Relaxed structures from a DFT study of P at the Σ5 (210)[001] symmetric tilt grain boundary in bcc Mo

They can include metastable forms and reference structures, such as a clean host or a free molecule. Learned potentials proposed many of the starting structures, and made any amorphous part.

A periodic cell (145 Mo and 1 P atoms), relaxed in r2SCAN with the first 21 atoms held:
146
Lattice="12.6031 0 0 0 7.0453 0 0 0 26.1918" pbc="T T T"
Mo 9.452 1.679 0
Mo 4.401 1.765 0.131
Mo 6.965 1.769 0.29
Mo 2.405 4.184 1.033
Mo 5.536 4.225 1.046
Mo 8.645 4.182 1.039
Mo 11.814 4.15 1.012
Mo 0.781 6.439 1.406
Mo 10.29 6.401 1.434
Mo 7.126 6.347 1.508
Mo 3.927 6.376 1.476
Mo 11.779 6.347 24.684
Mo 2.375 6.376 24.716
Mo 5.52 6.439 24.786
Mo 8.614 6.401 24.758
Mo 0.765 4.225 25.146
Mo 3.897 4.184 25.158
Mo 7.091 4.15 25.18
Mo 10.26 4.182 25.152
Mo 11.94 1.769 25.902
Mo 1.901 1.765 26.061
Mo 11.817 1.409 2.281
Mo 2.429 1.395 2.371
Mo 5.532 1.373 2.485
Mo 8.665 1.379 2.455
Mo 0.812 3.505 3.028
Mo 10.241 3.508 3.046
Mo 3.976 3.516 3.07
Mo 7.095 3.508 3.094
Mo 2.38 5.64 3.7
Mo 5.53 5.635 3.749
Mo 8.681 5.632 3.733
Mo 11.833 5.643 3.669
Mo 0.8 0.662 4.406
Mo 10.263 0.664 4.434
Mo 3.95 0.669 4.455
Mo 7.106 0.668 4.475
Mo 2.373 2.797 5.143
Mo 11.829 2.797 5.12
Mo 5.528 2.807 5.201
Mo 8.677 2.8 5.183
Mo 0.801 4.895 5.816
Mo 10.252 4.897 5.835
Mo 3.954 4.904 5.853
Mo 7.104 4.91 5.876
Mo 2.375 7 6.538
Mo 11.826 7.001 6.519
Mo 5.527 7.007 6.593
Mo 8.678 7.004 6.58
Mo 0.798 2.047 7.236
Mo 3.947 2.061 7.278
Mo 7.101 2.072 7.293
Mo 10.253 2.058 7.264
Mo 2.38 4.16 7.923
Mo 11.821 4.158 7.909
Mo 5.525 4.172 7.994
Mo 8.68 4.169 7.98
Mo 0.796 6.293 8.62
Mo 3.954 6.303 8.685
Mo 7.102 6.309 8.713
Mo 10.245 6.303 8.668
Mo 2.367 1.296 9.396
Mo 5.527 1.329 9.444
Mo 8.668 1.329 9.428
Mo 11.825 1.297 9.387
Mo 0.792 3.418 9.975
Mo 3.923 3.455 10.047
Mo 10.268 3.452 10.034
Mo 7.098 3.493 10.066
Mo 11.869 5.566 10.649
Mo 2.317 5.563 10.661
Mo 5.473 5.589 10.815
Mo 8.752 5.592 10.786
Mo 3.904 0.619 11.679
Mo 7.084 0.592 11.69
Mo 10.274 0.631 11.664
Mo 2.329 2.723 12.032
Mo 11.847 2.725 12.03
Mo 5.491 2.87 12.069
Mo 8.692 2.868 12.063
Mo 0.777 0.298 12.346
P 0.771 4.788 12.461
Mo 3.121 5.306 13.135
Mo 10.993 5.304 13.102
Mo 5.694 5.291 13.342
Mo 8.405 5.292 13.301
Mo 3.961 2.902 14.126
Mo 7.078 2.856 14.129
Mo 10.196 2.905 14.122
Mo 0.779 3.013 14.144
Mo 5.493 0.723 14.596
Mo 8.663 0.713 14.582
Mo 2.364 0.752 14.576
Mo 11.787 0.752 14.566
Mo 0.771 5.754 15.142
Mo 3.949 5.71 15.519
Mo 10.195 5.707 15.496
Mo 7.076 5.704 15.571
Mo 2.364 3.607 16.124
Mo 11.788 3.606 16.119
Mo 5.514 3.565 16.173
Mo 8.63 3.564 16.165
Mo 0.772 1.439 16.745
Mo 3.926 1.445 16.817
Mo 7.071 1.44 16.838
Mo 10.22 1.443 16.805
Mo 2.328 6.408 17.485
Mo 8.65 6.394 17.55
Mo 11.82 6.407 17.474
Mo 5.499 6.392 17.559
Mo 0.774 4.283 18.166
Mo 10.225 4.268 18.237
Mo 3.924 4.268 18.254
Mo 7.073 4.251 18.295
Mo 8.646 2.145 18.944
Mo 2.348 2.158 18.908
Mo 11.798 2.155 18.901
Mo 5.495 2.144 18.953
Mo 0.774 0.042 19.589
Mo 10.225 0.039 19.632
Mo 3.919 0.04 19.65
Mo 7.07 0.034 19.68
Mo 2.345 4.981 20.332
Mo 11.803 4.98 20.318
Mo 5.495 4.966 20.379
Mo 8.649 4.968 20.367
Mo 0.77 2.873 20.979
Mo 3.917 2.863 21.042
Mo 10.221 2.864 21.016
Mo 7.068 2.859 21.079
Mo 2.349 0.725 21.737
Mo 11.799 0.723 21.72
Mo 5.496 0.72 21.785
Mo 8.636 0.717 21.768
Mo 0.773 5.679 22.442
Mo 3.92 5.684 22.488
Mo 7.068 5.687 22.529
Mo 10.223 5.678 22.468
Mo 8.664 3.546 23.145
Mo 11.815 3.55 23.095
Mo 2.327 3.557 23.113
Mo 5.489 3.545 23.159
Mo 0.766 1.405 23.702
Mo 10.242 1.411 23.736
Mo 3.869 1.421 23.816
Mo 7.08 1.433 23.915

A periodic cell (145 Mo and 1 P atoms), relaxed in r2SCAN with the first 21 atoms held:
146
Lattice="12.6031 0 0 0 7.0453 0 0 0 26.1918" pbc="T T T"
Mo 9.452 1.679 0
Mo 4.401 1.765 0.131
Mo 6.965 1.769 0.29
Mo 2.405 4.184 1.033
Mo 5.536 4.225 1.046
Mo 8.645 4.182 1.039
Mo 11.814 4.15 1.012
Mo 0.781 6.439 1.406
Mo 10.29 6.401 1.434
Mo 7.126 6.347 1.508
Mo 3.927 6.376 1.476
Mo 11.779 6.347 24.684
Mo 2.375 6.376 24.716
Mo 5.52 6.439 24.786
Mo 8.614 6.401 24.758
Mo 0.765 4.225 25.146
Mo 3.897 4.184 25.158
Mo 7.091 4.15 25.18
Mo 10.26 4.182 25.152
Mo 11.94 1.769 25.902
Mo 1.901 1.765 26.061
Mo 11.821 1.409 2.28
Mo 2.424 1.395 2.373
Mo 5.527 1.374 2.485
Mo 8.661 1.379 2.453
Mo 0.813 3.509 3.034
Mo 10.242 3.506 3.042
Mo 3.972 3.518 3.076
Mo 7.092 3.509 3.088
Mo 2.377 5.644 3.713
Mo 5.524 5.634 3.749
Mo 8.68 5.629 3.723
Mo 11.835 5.644 3.669
Mo 0.802 0.668 4.418
Mo 10.265 0.658 4.424
Mo 3.943 0.67 4.46
Mo 7.1 0.668 4.469
Mo 11.829 2.796 5.121
Mo 2.374 2.803 5.156
Mo 5.519 2.808 5.201
Mo 8.678 2.797 5.17
Mo 0.804 4.898 5.828
Mo 10.257 4.895 5.824
Mo 3.945 4.911 5.865
Mo 7.097 4.905 5.864
Mo 11.835 7.001 6.519
Mo 2.371 7.006 6.566
Mo 5.513 7.009 6.592
Mo 8.677 7 6.554
Mo 10.254 2.046 7.244
Mo 0.797 2.059 7.258
Mo 3.941 2.074 7.286
Mo 7.095 2.062 7.284
Mo 8.667 4.159 7.933
Mo 11.833 4.158 7.911
Mo 2.368 4.17 7.97
Mo 5.52 4.173 7.993
Mo 10.248 6.294 8.627
Mo 0.8 6.301 8.664
Mo 3.942 6.309 8.707
Mo 7.087 6.307 8.688
Mo 2.371 1.329 9.425
Mo 5.51 1.33 9.441
Mo 8.672 1.298 9.406
Mo 11.821 1.299 9.387
Mo 10.245 3.418 9.979
Mo 0.768 3.453 10.03
Mo 7.112 3.457 10.05
Mo 3.937 3.492 10.061
Mo 8.72 5.565 10.662
Mo 11.771 5.564 10.651
Mo 2.299 5.592 10.789
Mo 5.577 5.592 10.808
Mo 0.755 0.628 11.662
Mo 3.942 0.591 11.685
Mo 7.124 0.625 11.683
Mo 8.699 2.725 12.036
Mo 11.785 2.726 12.031
Mo 2.336 2.873 12.061
Mo 5.537 2.871 12.068
Mo 10.245 0.295 12.348
P 10.251 4.79 12.465
Mo 0.02 5.313 13.107
Mo 7.883 5.303 13.125
Mo 2.597 5.289 13.309
Mo 5.307 5.293 13.329
Mo 0.821 2.904 14.12
Mo 3.939 2.854 14.128
Mo 7.055 2.902 14.128
Mo 10.236 3.013 14.146
Mo 2.349 0.714 14.578
Mo 5.522 0.719 14.592
Mo 8.647 0.752 14.578
Mo 11.826 0.751 14.567
Mo 10.238 5.753 15.144
Mo 0.813 5.706 15.501
Mo 7.063 5.708 15.514
Mo 3.938 5.703 15.569
Mo 8.645 3.603 16.13
Mo 11.822 3.605 16.12
Mo 2.376 3.565 16.16
Mo 5.492 3.563 16.172
Mo 0.783 1.444 16.799
Mo 3.934 1.439 16.832
Mo 7.081 1.442 16.821
Mo 10.231 1.437 16.752
Mo 2.357 6.394 17.543
Mo 8.677 6.405 17.491
Mo 11.787 6.407 17.476
Mo 5.513 6.393 17.557
Mo 0.78 4.268 18.233
Mo 10.232 4.282 18.172
Mo 3.938 4.251 18.285
Mo 7.086 4.266 18.261
Mo 2.355 2.145 18.936
Mo 8.653 2.155 18.917
Mo 11.802 2.156 18.9
Mo 5.512 2.144 18.953
Mo 0.771 0.04 19.623
Mo 10.222 0.04 19.598
Mo 3.937 0.034 19.664
Mo 7.088 0.04 19.666
Mo 8.656 4.976 20.343
Mo 11.797 4.98 20.318
Mo 2.353 4.972 20.355
Mo 5.512 4.967 20.378
Mo 0.77 2.866 21
Mo 10.223 2.871 20.995
Mo 3.929 2.86 21.057
Mo 7.079 2.862 21.065
Mo 11.796 0.723 21.72
Mo 2.357 0.72 21.75
Mo 5.507 0.72 21.785
Mo 8.644 0.722 21.754
Mo 0.773 5.676 22.452
Mo 3.932 5.683 22.499
Mo 7.079 5.691 22.519
Mo 10.223 5.681 22.458
Mo 11.812 3.549 23.095
Mo 2.33 3.551 23.124
Mo 8.668 3.553 23.133
Mo 5.497 3.546 23.159
Mo 0.768 1.403 23.706
Mo 10.242 1.414 23.732
Mo 3.875 1.42 23.822
Mo 7.091 1.435 23.911

A periodic cell (145 Mo and 1 P atoms), relaxed in r2SCAN with the first 21 atoms held:
146
Lattice="12.6031 0 0 0 7.0453 0 0 0 26.1918" pbc="T T T"
Mo 9.452 1.679 0
Mo 4.401 1.765 0.131
Mo 6.965 1.769 0.29
Mo 2.405 4.184 1.033
Mo 5.536 4.225 1.046
Mo 8.645 4.182 1.039
Mo 11.814 4.15 1.012
Mo 0.781 6.439 1.406
Mo 10.29 6.401 1.434
Mo 7.126 6.347 1.508
Mo 3.927 6.376 1.476
Mo 11.779 6.347 24.684
Mo 2.375 6.376 24.716
Mo 5.52 6.439 24.786
Mo 8.614 6.401 24.758
Mo 0.765 4.225 25.146
Mo 3.897 4.184 25.158
Mo 7.091 4.15 25.18
Mo 10.26 4.182 25.152
Mo 11.94 1.769 25.902
Mo 1.901 1.765 26.061
Mo 11.828 1.435 2.281
Mo 2.429 1.426 2.378
Mo 5.53 1.404 2.487
Mo 8.665 1.409 2.452
Mo 10.249 3.547 3.045
Mo 0.817 3.553 3.047
Mo 7.094 3.545 3.086
Mo 3.973 3.557 3.08
Mo 2.378 5.691 3.714
Mo 5.526 5.678 3.741
Mo 8.689 5.675 3.715
Mo 11.844 5.692 3.673
Mo 0.807 0.725 4.421
Mo 10.273 0.717 4.424
Mo 3.943 0.726 4.457
Mo 7.107 0.719 4.458
Mo 11.839 2.863 5.127
Mo 2.376 2.872 5.172
Mo 5.522 2.869 5.194
Mo 8.685 2.862 5.16
Mo 0.809 4.976 5.84
Mo 7.103 4.974 5.849
Mo 10.267 4.968 5.822
Mo 3.945 4.981 5.863
Mo 8.689 0.034 6.544
Mo 11.847 0.041 6.525
Mo 2.373 0.042 6.578
Mo 5.515 0.042 6.57
Mo 10.265 2.145 7.246
Mo 7.103 2.146 7.264
Mo 0.804 2.157 7.267
Mo 3.946 2.158 7.287
Mo 8.686 4.253 7.918
Mo 11.838 4.268 7.928
Mo 2.377 4.283 8.009
Mo 5.526 4.271 7.963
Mo 10.26 6.395 8.64
Mo 0.822 6.407 8.693
Mo 3.929 6.409 8.712
Mo 7.102 6.398 8.656
Mo 2.374 1.437 9.434
Mo 5.527 1.446 9.396
Mo 8.68 1.441 9.37
Mo 11.83 1.446 9.37
Mo 7.118 3.567 10.038
Mo 10.236 3.566 10.022
Mo 0.785 3.606 10.056
Mo 3.96 3.607 10.069
Mo 8.679 5.706 10.629
Mo 5.557 5.709 10.7
Mo 11.811 5.712 10.668
Mo 2.381 5.757 11.046
Mo 7.084 0.715 11.622
Mo 10.263 0.724 11.602
Mo 0.785 0.759 11.608
Mo 3.962 0.755 11.625
Mo 2.369 3.017 12.042
Mo 5.557 2.91 12.073
Mo 8.677 2.857 12.068
Mo 11.791 2.907 12.066
Mo 7.357 5.292 12.903
Mo 10.068 5.297 12.851
Mo 0.034 5.314 13.05
Mo 4.774 5.319 13.095
P 2.385 4.796 13.722
Mo 2.373 0.301 13.844
Mo 7.058 2.873 14.136
Mo 10.257 2.874 14.125
Mo 0.82 2.729 14.153
Mo 3.908 2.734 14.157
Mo 5.478 0.636 14.533
Mo 8.667 0.594 14.51
Mo 11.847 0.626 14.505
Mo 7.003 5.597 15.415
Mo 10.273 5.591 15.379
Mo 0.831 5.568 15.521
Mo 3.886 5.567 15.543
Mo 8.647 3.492 16.14
Mo 11.822 3.462 16.14
Mo 2.356 3.422 16.205
Mo 5.482 3.454 16.165
Mo 0.775 1.302 16.778
Mo 3.929 1.304 16.797
Mo 7.082 1.331 16.779
Mo 10.218 1.331 16.753
Mo 5.512 6.304 17.531
Mo 8.649 6.309 17.494
Mo 11.793 6.309 17.501
Mo 2.352 6.3 17.555
Mo 0.766 4.163 18.249
Mo 7.076 4.171 18.235
Mo 10.223 4.174 18.206
Mo 3.938 4.162 18.273
Mo 2.353 2.051 18.938
Mo 5.505 2.061 18.936
Mo 8.646 2.074 18.916
Mo 11.794 2.065 18.907
Mo 0.77 7.005 19.627
Mo 7.077 7.009 19.645
Mo 10.211 7.009 19.607
Mo 3.937 7.004 19.656
Mo 8.647 4.908 20.34
Mo 11.793 4.907 20.326
Mo 2.354 4.904 20.352
Mo 5.508 4.899 20.366
Mo 0.77 2.801 21.004
Mo 10.215 2.806 21.008
Mo 3.925 2.798 21.05
Mo 7.073 2.804 21.059
Mo 8.638 0.668 21.749
Mo 11.793 0.669 21.722
Mo 2.355 0.663 21.751
Mo 5.505 0.67 21.774
Mo 0.77 5.629 22.453
Mo 3.928 5.64 22.492
Mo 10.218 5.636 22.457
Mo 7.073 5.65 22.511
Mo 2.329 3.514 23.127
Mo 8.663 3.514 23.137
Mo 11.81 3.51 23.103
Mo 5.494 3.51 23.159
Mo 0.766 1.372 23.71
Mo 10.235 1.382 23.736
Mo 3.877 1.393 23.822
Mo 7.081 1.41 23.91

A periodic cell (146 Mo and 1 P atoms), relaxed in r2SCAN with the first 21 atoms held:
147
Lattice="12.6031 0 0 0 7.0453 0 0 0 26.1918" pbc="T T T"
Mo 9.452 1.679 0
Mo 4.401 1.765 0.131
Mo 6.965 1.769 0.29
Mo 2.405 4.184 1.033
Mo 5.536 4.225 1.046
Mo 8.645 4.182 1.039
Mo 11.814 4.15 1.012
Mo 0.781 6.439 1.406
Mo 10.29 6.401 1.434
Mo 7.126 6.347 1.508
Mo 3.927 6.376 1.476
Mo 11.779 6.347 24.684
Mo 2.375 6.376 24.716
Mo 5.52 6.439 24.786
Mo 8.614 6.401 24.758
Mo 0.765 4.225 25.146
Mo 3.897 4.184 25.158
Mo 7.091 4.15 25.18
Mo 10.26 4.182 25.152
Mo 11.94 1.769 25.902
Mo 1.901 1.765 26.061
Mo 11.818 1.407 2.27
Mo 2.424 1.392 2.357
Mo 8.664 1.377 2.441
Mo 5.529 1.369 2.47
Mo 0.81 3.508 3.02
Mo 10.241 3.505 3.029
Mo 3.973 3.512 3.053
Mo 7.093 3.508 3.078
Mo 2.376 5.644 3.687
Mo 5.527 5.631 3.725
Mo 8.683 5.631 3.71
Mo 11.832 5.648 3.655
Mo 0.797 0.67 4.394
Mo 3.944 0.67 4.433
Mo 7.104 0.662 4.441
Mo 10.264 0.666 4.415
Mo 2.37 2.804 5.119
Mo 8.679 2.799 5.149
Mo 11.827 2.804 5.098
Mo 5.523 2.805 5.166
Mo 0.797 4.908 5.803
Mo 3.944 4.908 5.819
Mo 7.102 4.908 5.845
Mo 10.255 4.901 5.803
Mo 2.368 7.014 6.516
Mo 5.518 7.006 6.546
Mo 8.684 7.005 6.537
Mo 11.823 7.013 6.498
Mo 7.098 2.041 7.223
Mo 0.793 2.073 7.217
Mo 3.943 2.068 7.24
Mo 10.249 2.066 7.23
Mo 2.364 4.173 7.902
Mo 5.508 4.173 7.92
Mo 8.688 4.171 7.914
Mo 11.827 4.173 7.893
Mo 0.792 6.32 8.618
Mo 3.934 6.312 8.635
Mo 10.257 6.309 8.625
Mo 7.096 6.304 8.675
Mo 5.509 1.303 9.379
Mo 8.679 1.304 9.374
Mo 2.358 1.351 9.362
Mo 11.825 1.351 9.353
Mo 7.092 3.377 9.887
Mo 0.788 3.489 9.993
Mo 3.916 3.457 10.007
Mo 10.265 3.456 10.001
Mo 2.362 5.618 10.615
Mo 11.818 5.618 10.611
Mo 5.438 5.584 10.69
Mo 8.745 5.582 10.686
Mo 10.182 0.614 11.648
Mo 0.787 0.7 11.585
Mo 3.997 0.612 11.658
Mo 5.493 2.708 12.029
Mo 8.685 2.71 12.029
Mo 2.355 2.84 12.045
Mo 11.819 2.838 12.045
P 7.089 4.538 12.012
Mo 7.09 0.406 12.067
Mo 0.784 5.231 12.748
Mo 3.186 5.404 13.114
Mo 10.984 5.405 13.11
Mo 5.597 5.281 13.617
Mo 8.569 5.284 13.62
Mo 0.782 2.929 14.113
Mo 3.957 2.924 14.133
Mo 10.211 2.925 14.131
Mo 7.083 2.911 14.161
Mo 2.32 0.69 14.541
Mo 11.849 0.691 14.538
Mo 5.48 0.811 14.643
Mo 8.686 0.812 14.634
Mo 0.782 5.677 15.372
Mo 3.925 5.725 15.603
Mo 10.241 5.724 15.599
Mo 7.081 5.761 15.641
Mo 2.361 3.573 16.146
Mo 11.798 3.574 16.143
Mo 5.51 3.58 16.226
Mo 8.645 3.581 16.223
Mo 0.779 1.431 16.782
Mo 3.921 1.458 16.843
Mo 10.238 1.457 16.836
Mo 7.077 1.476 16.866
Mo 2.341 6.409 17.545
Mo 11.82 6.409 17.54
Mo 5.494 6.415 17.611
Mo 8.663 6.416 17.605
Mo 0.779 4.265 18.222
Mo 3.928 4.264 18.293
Mo 7.077 4.267 18.325
Mo 10.231 4.264 18.281
Mo 2.35 2.16 18.937
Mo 11.803 2.157 18.933
Mo 5.498 2.155 18.987
Mo 8.65 2.154 18.981
Mo 0.779 0.042 19.627
Mo 3.926 0.047 19.68
Mo 7.073 0.048 19.713
Mo 10.226 0.046 19.665
Mo 2.35 4.981 20.364
Mo 5.5 4.974 20.408
Mo 8.652 4.976 20.398
Mo 11.808 4.98 20.353
Mo 0.774 2.871 21.007
Mo 10.225 2.866 21.043
Mo 3.921 2.865 21.067
Mo 7.071 2.866 21.104
Mo 11.802 0.725 21.742
Mo 2.352 0.727 21.757
Mo 5.498 0.724 21.806
Mo 8.638 0.721 21.79
Mo 0.775 5.68 22.46
Mo 3.923 5.688 22.504
Mo 7.07 5.692 22.549
Mo 10.225 5.68 22.485
Mo 11.815 3.547 23.111
Mo 2.328 3.556 23.129
Mo 5.489 3.545 23.173
Mo 8.665 3.545 23.16
Mo 0.768 1.403 23.713
Mo 10.243 1.409 23.748
Mo 3.868 1.421 23.828
Mo 7.08 1.435 23.927

A periodic cell (146 Mo and 1 P atoms), relaxed in r2SCAN with the first 21 atoms held:
147
Lattice="12.6031 0 0 0 7.0453 0 0 0 26.1918" pbc="T T T"
Mo 9.452 1.679 0
Mo 4.401 1.765 0.131
Mo 6.965 1.769 0.29
Mo 2.405 4.184 1.033
Mo 5.536 4.225 1.046
Mo 8.645 4.182 1.039
Mo 11.814 4.15 1.012
Mo 0.781 6.439 1.406
Mo 10.29 6.401 1.434
Mo 7.126 6.347 1.508
Mo 3.927 6.376 1.476
Mo 11.779 6.347 24.684
Mo 2.375 6.376 24.716
Mo 5.52 6.439 24.786
Mo 8.614 6.401 24.758
Mo 0.765 4.225 25.146
Mo 3.897 4.184 25.158
Mo 7.091 4.15 25.18
Mo 10.26 4.182 25.152
Mo 11.94 1.769 25.902
Mo 1.901 1.765 26.061
Mo 11.816 1.409 2.272
Mo 2.422 1.393 2.358
Mo 8.663 1.379 2.442
Mo 5.529 1.372 2.468
Mo 0.809 3.506 3.016
Mo 10.24 3.51 3.035
Mo 3.972 3.516 3.056
Mo 7.093 3.506 3.073
Mo 2.373 5.646 3.686
Mo 5.526 5.635 3.724
Mo 8.683 5.634 3.709
Mo 11.832 5.648 3.655
Mo 0.795 0.671 4.398
Mo 3.941 0.672 4.43
Mo 7.105 0.67 4.448
Mo 10.265 0.661 4.408
Mo 2.367 2.807 5.119
Mo 8.679 2.803 5.149
Mo 11.827 2.802 5.101
Mo 5.521 2.811 5.164
Mo 0.795 4.903 5.794
Mo 3.943 4.917 5.826
Mo 7.101 4.911 5.83
Mo 10.254 4.903 5.818
Mo 2.359 7.016 6.514
Mo 5.522 7.017 6.54
Mo 8.681 7.005 6.537
Mo 11.829 7.008 6.502
Mo 10.253 2.042 7.207
Mo 0.789 2.07 7.223
Mo 3.939 2.077 7.235
Mo 7.101 2.069 7.246
Mo 2.367 4.176 7.902
Mo 5.517 4.176 7.923
Mo 8.663 4.174 7.911
Mo 11.834 4.173 7.891
Mo 0.797 6.312 8.619
Mo 3.94 6.326 8.633
Mo 7.086 6.316 8.641
Mo 10.247 6.303 8.657
Mo 8.664 1.305 9.372
Mo 11.825 1.305 9.356
Mo 2.367 1.354 9.361
Mo 5.509 1.356 9.377
Mo 10.244 3.378 9.877
Mo 0.809 3.458 9.995
Mo 3.936 3.494 10.005
Mo 7.069 3.46 10.011
Mo 2.36 5.62 10.613
Mo 5.513 5.621 10.625
Mo 8.592 5.587 10.682
Mo 11.89 5.586 10.676
Mo 0.729 0.623 11.643
Mo 3.936 0.702 11.598
Mo 7.148 0.615 11.663
Mo 8.644 2.71 12.028
Mo 11.835 2.713 12.021
Mo 2.365 2.847 12.048
P 10.238 4.539 12.004
Mo 10.242 0.412 12.057
Mo 5.507 2.846 12.051
Mo 3.932 5.238 12.76
Mo 1.527 5.425 13.106
Mo 6.335 5.416 13.122
Mo 8.746 5.291 13.609
Mo 11.72 5.287 13.611
Mo 0.761 2.933 14.126
Mo 3.935 2.933 14.119
Mo 7.107 2.93 14.132
Mo 10.233 2.915 14.154
Mo 2.399 0.696 14.54
Mo 5.469 0.698 14.553
Mo 8.626 0.814 14.637
Mo 11.84 0.814 14.623
Mo 3.935 5.678 15.383
Mo 0.792 5.726 15.595
Mo 7.073 5.725 15.608
Mo 10.231 5.764 15.632
Mo 2.349 3.574 16.148
Mo 5.511 3.572 16.159
Mo 8.659 3.585 16.221
Mo 11.798 3.585 16.212
Mo 3.933 1.43 16.798
Mo 0.791 1.46 16.826
Mo 7.069 1.458 16.847
Mo 10.227 1.479 16.851
Mo 2.373 6.408 17.545
Mo 5.492 6.407 17.56
Mo 8.641 6.418 17.604
Mo 11.818 6.421 17.59
Mo 3.933 4.264 18.241
Mo 0.785 4.265 18.273
Mo 7.074 4.263 18.302
Mo 10.227 4.271 18.303
Mo 2.36 2.159 18.939
Mo 5.498 2.158 18.954
Mo 8.641 2.157 18.979
Mo 11.805 2.156 18.964
Mo 0.788 0.049 19.654
Mo 3.935 0.041 19.653
Mo 7.065 0.047 19.695
Mo 10.217 0.049 19.68
Mo 2.364 4.981 20.365
Mo 5.498 4.975 20.387
Mo 8.643 4.978 20.397
Mo 11.806 4.983 20.373
Mo 0.78 2.869 21.025
Mo 3.927 2.868 21.048
Mo 7.067 2.865 21.09
Mo 10.22 2.87 21.055
Mo 2.361 0.727 21.759
Mo 5.497 0.728 21.792
Mo 8.633 0.723 21.79
Mo 11.8 0.724 21.754
Mo 0.78 5.68 22.468
Mo 3.929 5.689 22.495
Mo 7.066 5.694 22.534
Mo 10.22 5.681 22.497
Mo 11.816 3.545 23.119
Mo 2.334 3.555 23.129
Mo 8.661 3.548 23.159
Mo 5.49 3.551 23.162
Mo 0.772 1.401 23.72
Mo 3.875 1.422 23.822
Mo 10.24 1.411 23.752
Mo 7.079 1.436 23.921

A periodic cell (146 Mo and 1 P atoms), relaxed in r2SCAN with the first 21 atoms held:
147
Lattice="12.6031 0 0 0 7.0453 0 0 0 26.1918" pbc="T T T"
Mo 9.452 1.679 0
Mo 4.401 1.765 0.131
Mo 6.965 1.769 0.29
Mo 2.405 4.184 1.033
Mo 5.536 4.225 1.046
Mo 8.645 4.182 1.039
Mo 11.814 4.15 1.012
Mo 0.781 6.439 1.406
Mo 10.29 6.401 1.434
Mo 7.126 6.347 1.508
Mo 3.927 6.376 1.476
Mo 11.779 6.347 24.684
Mo 2.375 6.376 24.716
Mo 5.52 6.439 24.786
Mo 8.614 6.401 24.758
Mo 0.765 4.225 25.146
Mo 3.897 4.184 25.158
Mo 7.091 4.15 25.18
Mo 10.26 4.182 25.152
Mo 11.94 1.769 25.902
Mo 1.901 1.765 26.061
Mo 11.812 1.435 2.273
Mo 2.426 1.423 2.358
Mo 8.663 1.41 2.45
Mo 5.533 1.401 2.473
Mo 0.808 3.545 3.019
Mo 10.241 3.55 3.041
Mo 7.097 3.547 3.081
Mo 3.976 3.552 3.055
Mo 2.373 5.689 3.673
Mo 5.532 5.68 3.724
Mo 8.684 5.68 3.717
Mo 11.829 5.693 3.658
Mo 0.795 0.726 4.385
Mo 3.945 0.725 4.422
Mo 10.261 0.724 4.417
Mo 7.109 0.725 4.45
Mo 2.372 2.869 5.11
Mo 11.825 2.865 5.103
Mo 5.53 2.87 5.167
Mo 8.681 2.868 5.169
Mo 0.794 4.976 5.784
Mo 3.951 4.982 5.809
Mo 7.111 4.98 5.839
Mo 10.252 4.975 5.813
Mo 2.366 0.05 6.496
Mo 5.529 0.048 6.539
Mo 11.822 0.047 6.495
Mo 8.685 0.04 6.556
Mo 0.79 2.157 7.205
Mo 3.946 2.157 7.223
Mo 10.249 2.158 7.245
Mo 7.104 2.157 7.26
Mo 2.369 4.27 7.877
Mo 5.528 4.265 7.92
Mo 11.822 4.264 7.889
Mo 8.678 4.264 7.963
Mo 0.782 6.417 8.581
Mo 3.956 6.419 8.597
Mo 10.237 6.407 8.637
Mo 7.114 6.409 8.653
Mo 2.367 1.479 9.333
Mo 11.814 1.458 9.342
Mo 8.676 1.43 9.403
Mo 5.532 1.459 9.366
Mo 0.796 3.583 9.966
Mo 3.933 3.584 9.977
Mo 7.088 3.575 10.05
Mo 10.252 3.572 10.038
Mo 5.528 5.724 10.598
Mo 11.813 5.726 10.586
Mo 2.364 5.763 10.554
Mo 8.674 5.677 10.815
Mo 0.764 0.814 11.547
Mo 10.206 0.692 11.643
Mo 3.973 0.814 11.568
Mo 7.133 0.694 11.655
Mo 2.361 2.915 12.034
Mo 5.492 2.933 12.066
Mo 8.67 2.929 12.078
Mo 11.84 2.922 12.057
Mo 0.869 5.287 12.576
Mo 3.842 5.287 12.578
Mo 6.25 5.429 13.09
Mo 11.057 5.392 13.071
Mo 8.652 5.234 13.438
Mo 2.358 0.411 14.131
Mo 7.087 2.846 14.146
Mo 10.227 2.838 14.146
Mo 0.762 2.71 14.162
Mo 3.953 2.715 14.169
P 2.356 4.541 14.185
Mo 5.449 0.622 14.55
Mo 11.866 0.611 14.53
Mo 8.651 0.7 14.602
Mo 0.7 5.585 15.503
Mo 4.006 5.585 15.515
Mo 7.077 5.618 15.584
Mo 10.225 5.62 15.57
Mo 5.525 3.457 16.197
Mo 8.65 3.491 16.194
Mo 11.78 3.459 16.181
Mo 2.354 3.379 16.309
Mo 0.768 1.304 16.812
Mo 3.936 1.305 16.828
Mo 7.08 1.352 16.838
Mo 10.219 1.353 16.823
Mo 2.354 6.304 17.525
Mo 5.511 6.31 17.574
Mo 8.65 6.323 17.569
Mo 11.794 6.313 17.55
Mo 0.765 4.173 18.272
Mo 3.941 4.172 18.291
Mo 7.077 4.173 18.3
Mo 10.221 4.174 18.277
Mo 11.801 2.068 18.946
Mo 2.354 2.043 18.975
Mo 5.498 2.068 18.97
Mo 8.645 2.073 18.968
Mo 0.776 7.007 19.646
Mo 3.934 7.007 19.672
Mo 7.068 7.014 19.694
Mo 10.221 7.014 19.661
Mo 2.354 4.908 20.359
Mo 5.502 4.902 20.398
Mo 8.646 4.91 20.38
Mo 11.799 4.909 20.361
Mo 0.773 2.805 21.026
Mo 10.218 2.806 21.046
Mo 3.925 2.8 21.07
Mo 7.069 2.805 21.095
Mo 11.799 0.669 21.744
Mo 2.356 0.664 21.766
Mo 5.499 0.67 21.794
Mo 8.635 0.667 21.781
Mo 0.775 5.632 22.468
Mo 3.926 5.642 22.504
Mo 7.069 5.65 22.537
Mo 10.221 5.635 22.484
Mo 2.328 3.516 23.134
Mo 11.812 3.505 23.119
Mo 5.49 3.505 23.176
Mo 8.662 3.51 23.159
Mo 0.768 1.369 23.722
Mo 3.873 1.392 23.831
Mo 10.237 1.38 23.752
Mo 7.08 1.408 23.924
